Relaxed structures from a DFT study of Ga on Zn's site at the coherent twin boundary on (111) in ZnTe (F-43m)

They can include metastable forms and reference structures, such as a clean host or a free molecule. Learned potentials proposed many of the starting structures, and made any amorphous part.

A guest at one site (GaTe120Zn119, charge +1), relaxed in r2SCAN:
240
Lattice="12.9704 -7.4884 0 0 14.9769 0 0 0 35.3345" pbc="T T T"
Te 6.483 -3.744 2.627
Te 10.807 -3.744 2.626
Te -0.001 0 2.626
Te 4.323 0 2.627
Te 8.646 0 2.631
Te 2.162 3.744 2.627
Te 6.485 3.744 2.627
Te 10.808 3.743 2.626
Te -0.001 7.487 2.627
Te 4.323 7.488 2.631
Te 8.645 7.489 2.626
Te 2.161 11.232 2.627
Zn 8.645 -4.992 3.499
Zn 2.162 -1.249 3.497
Zn 6.484 -1.249 3.503
Zn 10.809 -1.249 3.503
Zn -0.001 2.497 3.497
Zn 4.323 2.496 3.499
Zn 8.646 2.497 3.503
Zn 2.16 6.24 3.503
Zn 6.485 6.24 3.503
Zn 10.807 6.24 3.497
Zn -0.001 9.984 3.499
Zn 4.323 9.985 3.503
Te 8.643 -4.991 6.154
Te 10.809 -1.251 6.159
Te 2.161 -1.249 6.153
Te 6.482 -1.248 6.159
Te -0.001 2.496 6.153
Te 4.325 2.497 6.155
Te 8.647 2.498 6.159
Te 2.159 6.238 6.159
Te 6.486 6.24 6.159
Te 10.807 6.24 6.153
Te -0.001 9.981 6.154
Te 4.321 9.986 6.159
Zn 10.806 -6.24 7.02
Zn 4.32 -2.495 7.038
Zn 8.645 -2.495 7.033
Zn 2.162 1.249 7.02
Zn 6.486 1.248 7.034
Zn 10.807 1.246 7.034
Zn -0.001 4.989 7.038
Zn 4.324 4.993 7.034
Zn 8.648 4.993 7.038
Zn 2.161 8.735 7.034
Zn 6.483 8.737 7.033
Zn -0.001 12.479 7.02
Te 10.797 -6.235 9.694
Te 4.317 -2.494 9.713
Te 8.64 -2.494 9.701
Te 10.808 1.241 9.701
Te 2.171 1.253 9.694
Te 6.49 1.251 9.701
Te -0.001 4.986 9.713
Te 4.328 4.995 9.701
Te 8.651 4.995 9.712
Te 2.161 8.73 9.701
Te 6.479 8.739 9.701
Te -0.001 12.469 9.694
Zn 2.146 -1.241 10.542
Zn -0.001 2.479 10.541
Zn 10.822 6.248 10.541
Zn 8.633 -4.985 10.578
Zn 10.802 -1.253 10.585
Zn 6.483 -1.242 10.585
Zn 4.336 2.503 10.578
Zn 8.653 2.493 10.585
Zn 2.166 6.235 10.585
Zn 6.485 6.247 10.585
Zn -0.001 9.969 10.578
Zn 4.316 9.982 10.585
Te 8.633 -4.985 13.231
Te 2.165 -1.251 13.237
Te 10.809 -1.257 13.236
Te 6.477 -1.245 13.236
Te -0.001 2.499 13.236
Te 4.336 2.503 13.231
Te 8.654 2.501 13.236
Te 2.16 6.231 13.236
Te 6.493 6.244 13.236
Te 10.805 6.238 13.236
Te 0 9.969 13.231
Te 4.316 9.989 13.236
Zn 6.472 -3.737 14.134
Zn 10.765 -3.737 14.148
Ga 0 -0.001 14.126
Zn 4.352 0.033 14.148
Zn 8.646 0 14.129
Zn 10.823 3.702 14.148
Zn 2.205 3.751 14.148
Zn 6.498 3.751 14.134
Zn -0.001 7.473 14.134
Zn 4.323 7.488 14.129
Zn 8.618 7.522 14.148
Zn 2.147 11.19 14.148
Te 6.486 -3.745 16.773
Te 10.808 -3.734 16.778
Te 0.001 0 16.775
Te 4.333 -0.005 16.779
Te 8.647 0 16.771
Te 6.485 3.743 16.773
Te 10.8 3.738 16.778
Te 2.163 3.755 16.779
Te 0 7.489 16.773
Te 4.324 7.488 16.771
Te 8.638 7.484 16.778
Te 2.171 11.226 16.779
Zn 10.766 -6.216 17.663
Zn 4.333 -2.502 17.674
Zn 8.638 -2.489 17.67
Zn 10.808 1.236 17.67
Zn 2.205 1.273 17.663
Zn 6.496 1.253 17.671
Zn 0 5.003 17.674
Zn 4.333 4.999 17.67
Zn 8.638 4.987 17.674
Zn 2.163 8.724 17.671
Zn 6.475 8.741 17.67
Zn 0 12.431 17.663
Te 10.815 -6.244 20.295
Te 4.327 -2.498 20.307
Te 8.649 -2.496 20.305
Te 2.156 1.244 20.296
Te 6.486 1.247 20.305
Te 10.808 1.249 20.305
Te 0.001 4.995 20.307
Te 4.323 4.993 20.305
Te 8.645 4.991 20.307
Te 2.164 8.737 20.305
Te 6.486 8.735 20.305
Te 0.001 12.488 20.295
Zn 8.648 -4.992 21.189
Zn 2.167 -1.251 21.193
Zn 6.488 -1.248 21.197
Zn 10.808 -1.246 21.197
Zn 0.001 2.502 21.193
Zn 4.324 2.496 21.189
Zn 8.646 2.494 21.197
Zn 2.163 6.242 21.197
Zn 6.484 6.24 21.197
Zn 10.805 6.238 21.193
Zn 0.001 9.985 21.189
Zn 4.326 9.983 21.197
Te 8.651 -4.994 23.827
Te 2.162 -1.248 23.829
Te 6.487 -1.248 23.833
Te 10.81 -1.247 23.833
Te 0.001 2.496 23.829
Te 4.321 2.495 23.827
Te 8.647 2.496 23.833
Te 2.162 6.241 23.833
Te 6.485 6.24 23.833
Te 10.81 6.241 23.829
Te 0.001 9.988 23.827
Te 4.325 9.984 23.833
Zn 6.488 -3.746 24.722
Zn 10.81 -3.744 24.723
Zn 0.001 0 24.723
Zn 4.324 0 24.723
Zn 8.648 0 24.725
Zn 2.162 3.745 24.723
Zn 6.484 3.743 24.722
Zn 10.809 3.744 24.723
Zn 0.001 7.491 24.722
Zn 4.324 7.488 24.725
Zn 8.647 7.488 24.723
Zn 2.163 11.233 24.723
Te 6.487 -3.745 27.373
Te 10.809 -3.744 27.373
Te 0.001 0 27.373
Te 4.324 0 27.373
Te 8.647 0 27.375
Te 2.162 3.744 27.373
Te 6.485 3.744 27.373
Te 10.809 3.745 27.373
Te 0.001 7.49 27.373
Te 4.324 7.489 27.375
Te 8.648 7.489 27.373
Te 2.162 11.233 27.373
Zn 8.648 -4.992 28.262
Zn 2.162 -1.248 28.261
Zn 6.486 -1.248 28.261
Zn 10.81 -1.248 28.261
Zn 0.001 2.496 28.261
Zn 4.324 2.496 28.262
Zn 8.647 2.497 28.261
Zn 2.162 6.241 28.261
Zn 6.486 6.24 28.261
Zn 10.809 6.241 28.261
Zn 0.001 9.985 28.262
Zn 4.324 9.985 28.261
Te 8.647 -4.992 30.905
Te 2.162 -1.248 30.904
Te 6.485 -1.248 30.904
Te 10.809 -1.248 30.904
Te 0 2.496 30.904
Te 4.324 2.496 30.905
Te 8.647 2.496 30.904
Te 2.162 6.24 30.904
Te 6.485 6.24 30.904
Te 10.809 6.241 30.904
Te 0 9.985 30.905
Te 4.323 9.985 30.904
Zn 10.809 -6.24 31.784
Zn 4.323 -2.496 31.784
Zn 8.647 -2.496 31.784
Zn 2.162 1.248 31.784
Zn 6.486 1.248 31.784
Zn 10.809 1.248 31.784
Zn 0 4.992 31.784
Zn 4.324 4.993 31.784
Zn 8.647 4.992 31.784
Zn 2.162 8.736 31.784
Zn 6.485 8.737 31.784
Zn 0 12.481 31.784
Te 10.808 -6.24 34.432
Te 4.323 -2.496 34.432
Te 8.646 -2.496 34.433
Te 2.161 1.248 34.432
Te 6.485 1.248 34.433
Te 10.808 1.247 34.433
Te 0 4.992 34.432
Te 4.323 4.993 34.433
Te 8.647 4.992 34.432
Te 2.162 8.736 34.433
Te 6.484 8.737 34.433
Te 0 12.481 34.432
Zn 6.485 -3.744 35.31
Zn 10.808 -3.744 35.309
Zn 0 0 35.308
Zn 4.323 0 35.309
Zn 8.647 0 35.312
Zn 2.162 3.744 35.309
Zn 6.485 3.744 35.31
Zn 10.808 3.744 35.309
Zn 0 7.488 35.31
Zn 4.323 7.488 35.312
Zn 8.646 7.489 35.309
Zn 2.161 11.232 35.309

A guest at one site (GaTe120Zn119, charge +1), relaxed in r2SCAN:
240
Lattice="12.9704 -7.4884 0 0 14.9769 0 0 0 35.3345" pbc="T T T"
Zn 10.823 -3.701 0.011
Zn 4.351 -0.033 0.01
Zn 10.765 3.737 0.011
Zn 2.147 3.787 0.011
Zn 8.618 7.456 0.011
Zn 2.205 11.225 0.01
Te 6.483 -3.743 2.636
Te 10.799 -3.738 2.641
Te -0.001 0.001 2.638
Te 4.332 0.005 2.641
Te 8.646 0.001 2.633
Te 6.486 3.745 2.635
Te 10.807 3.734 2.641
Te 2.17 3.751 2.641
Te -0.001 7.488 2.635
Te 4.323 7.489 2.633
Te 8.637 7.494 2.641
Te 2.162 11.223 2.641
Zn 8.637 -4.986 3.536
Zn 2.204 -1.272 3.526
Zn 6.495 -1.252 3.533
Zn 10.807 -1.236 3.533
Zn -0.001 2.546 3.526
Zn 4.332 2.502 3.536
Zn 8.637 2.49 3.533
Zn 6.474 6.236 3.533
Zn 10.765 6.216 3.526
Zn 2.162 6.253 3.533
Zn -0.001 9.975 3.536
Zn 4.332 9.978 3.533
Te 8.644 -4.99 6.169
Te 2.155 -1.244 6.157
Te 6.484 -1.246 6.167
Te 10.807 -1.249 6.167
Te -0.001 2.489 6.158
Te 4.325 2.498 6.169
Te 8.648 2.496 6.167
Te 2.162 6.24 6.167
Te 6.485 6.242 6.167
Te 10.814 6.244 6.158
Te -0.001 9.982 6.169
Te 4.321 9.984 6.167
Zn 10.803 -6.237 7.06
Zn 4.323 -2.496 7.056
Zn 8.645 -2.494 7.064
Zn 6.487 1.249 7.064
Zn 10.807 1.246 7.064
Zn 2.166 1.251 7.06
Zn -0.001 4.993 7.056
Zn 4.324 4.994 7.064
Zn 8.646 4.993 7.056
Zn 2.162 8.735 7.064
Zn 6.483 8.737 7.064
Zn -0.001 12.475 7.06
Te 10.809 -6.241 9.706
Te 4.321 -2.495 9.704
Te 8.646 -2.496 9.71
Te 2.161 1.248 9.706
Te 6.485 1.249 9.71
Te 10.808 1.247 9.71
Te 0 4.99 9.704
Te 4.324 4.992 9.71
Te 8.649 4.993 9.704
Te 2.161 8.736 9.71
Te 6.484 8.737 9.71
Te 0 12.481 9.706
Zn 8.646 -4.992 10.6
Zn 2.161 -1.248 10.599
Zn 6.483 -1.248 10.599
Zn 10.809 -1.25 10.599
Zn 0 2.496 10.599
Zn 4.323 2.496 10.6
Zn 8.647 2.497 10.599
Zn 2.16 6.239 10.599
Zn 6.486 6.24 10.599
Zn 10.809 6.24 10.599
Zn 0 9.984 10.6
Zn 4.322 9.986 10.599
Te 8.648 -4.993 13.239
Te 2.162 -1.248 13.238
Te 6.485 -1.249 13.238
Te 10.809 -1.249 13.238
Te 0 2.496 13.238
Te 4.323 2.496 13.239
Te 8.647 2.497 13.238
Te 2.161 6.24 13.238
Te 6.486 6.24 13.238
Te 10.809 6.24 13.238
Te 0 9.985 13.239
Te 4.324 9.985 13.238
Zn 6.486 -3.745 14.122
Zn 10.809 -3.745 14.122
Zn 0 0 14.122
Zn 4.323 0 14.122
Zn 8.647 0 14.121
Zn 2.162 3.744 14.122
Zn 6.485 3.744 14.122
Zn 10.809 3.744 14.122
Zn 0 7.489 14.122
Zn 4.324 7.488 14.12
Zn 8.647 7.488 14.122
Zn 2.162 11.233 14.122
Te 6.486 -3.745 16.767
Te 10.809 -3.745 16.767
Te 0.001 0 16.766
Te 4.324 -0.001 16.767
Te 8.647 -0.001 16.766
Te 2.162 3.744 16.767
Te 6.485 3.744 16.767
Te 10.809 3.744 16.767
Te 0.001 7.488 16.767
Te 4.324 7.488 16.766
Te 8.648 7.488 16.767
Te 2.162 11.232 16.767
Zn 10.809 -6.241 17.647
Zn 4.324 -2.497 17.647
Zn 8.648 -2.496 17.647
Zn 2.162 1.248 17.647
Zn 6.486 1.247 17.647
Zn 10.809 1.248 17.647
Zn 0.001 4.992 17.647
Zn 4.324 4.992 17.647
Zn 8.647 4.992 17.647
Zn 2.163 8.736 17.647
Zn 6.486 8.736 17.647
Zn 0.001 12.48 17.647
Te 10.81 -6.241 20.295
Te 4.325 -2.497 20.295
Te 8.648 -2.496 20.296
Te 2.162 1.247 20.295
Te 6.486 1.247 20.295
Te 10.809 1.248 20.295
Te 0.001 4.992 20.295
Te 4.324 4.992 20.295
Te 8.648 4.992 20.295
Te 2.163 8.736 20.295
Te 6.486 8.736 20.296
Te 0.001 12.48 20.295
Zn 8.648 -4.993 21.171
Zn 2.163 -1.249 21.172
Zn 6.486 -1.249 21.173
Zn 10.81 -1.248 21.173
Zn 0.001 2.496 21.172
Zn 4.324 2.496 21.171
Zn 8.647 2.496 21.173
Zn 2.162 6.24 21.172
Zn 6.486 6.239 21.173
Zn 10.809 6.24 21.172
Zn 0.001 9.984 21.171
Zn 4.325 9.984 21.173
Te 8.648 -4.993 23.823
Te 2.163 -1.249 23.824
Te 6.486 -1.25 23.824
Te 10.81 -1.248 23.824
Te 0.001 2.496 23.824
Te 4.324 2.495 23.823
Te 8.647 2.496 23.824
Te 2.162 6.241 23.824
Te 6.486 6.239 23.824
Te 10.809 6.24 23.824
Te 0.001 9.985 23.823
Te 4.326 9.984 23.824
Zn 6.488 -3.746 24.705
Zn 10.809 -3.744 24.702
Zn 0.001 -0.001 24.699
Zn 4.325 0 24.702
Zn 8.648 -0.001 24.702
Zn 2.163 3.744 24.702
Zn 6.484 3.743 24.705
Zn 10.809 3.743 24.702
Zn 0.001 7.49 24.705
Zn 4.324 7.488 24.702
Zn 8.647 7.488 24.702
Zn 2.163 11.231 24.702
Te 6.49 -3.747 27.372
Te 10.809 -3.742 27.369
Te 0.001 0 27.366
Te 4.327 0 27.368
Te 8.648 0 27.367
Te 2.164 3.747 27.368
Te 6.482 3.742 27.372
Te 10.808 3.742 27.369
Te 0.001 7.493 27.372
Te 4.324 7.488 27.367
Te 8.645 7.488 27.369
Te 2.164 11.23 27.368
Zn 8.652 -4.995 28.25
Zn 2.165 -1.249 28.232
Zn 6.489 -1.25 28.245
Zn 10.81 -1.244 28.245
Zn 0.001 2.498 28.232
Zn 4.32 2.494 28.249
Zn 8.645 2.495 28.245
Zn 2.162 6.244 28.245
Zn 6.483 6.238 28.245
Zn 10.808 6.239 28.232
Zn 0.001 9.99 28.249
Zn 4.328 9.983 28.245
Te 8.653 -4.995 30.912
Te 2.172 -1.254 30.893
Te 6.491 -1.251 30.9
Te 10.809 -1.241 30.9
Te 0 2.508 30.893
Te 4.319 2.494 30.911
Te 8.642 2.493 30.9
Te 2.162 6.247 30.9
Te 6.48 6.238 30.9
Te 10.799 6.235 30.893
Te 0 9.99 30.911
Te 4.329 9.982 30.9
Zn 10.823 -6.248 31.737
Zn 2.148 1.241 31.735
Zn 0 12.497 31.735
Zn 4.337 -2.503 31.772
Zn 8.654 -2.493 31.78
Zn 6.484 1.242 31.78
Zn 10.804 1.253 31.779
Zn 0 5.008 31.772
Zn 4.317 4.995 31.779
Zn 8.634 4.985 31.773
Zn 2.168 8.742 31.779
Zn 6.487 8.73 31.78
Te 10.806 -6.238 34.434
Te 4.336 -2.503 34.427
Te 8.653 -2.5 34.433
Te 6.477 1.245 34.433
Te 2.164 1.25 34.433
Te 10.809 1.257 34.433
Te 0 5.008 34.427
Te 4.316 4.988 34.433
Te 8.634 4.986 34.427
Te 2.161 8.746 34.433
Te 6.493 8.734 34.433
Te 0 12.478 34.434
Zn 6.497 -3.751 35.331
Ga 0 0 35.323
Zn 8.647 0.001 35.326
Zn 6.472 3.738 35.33
Zn 0 7.504 35.33
Zn 4.323 7.489 35.326
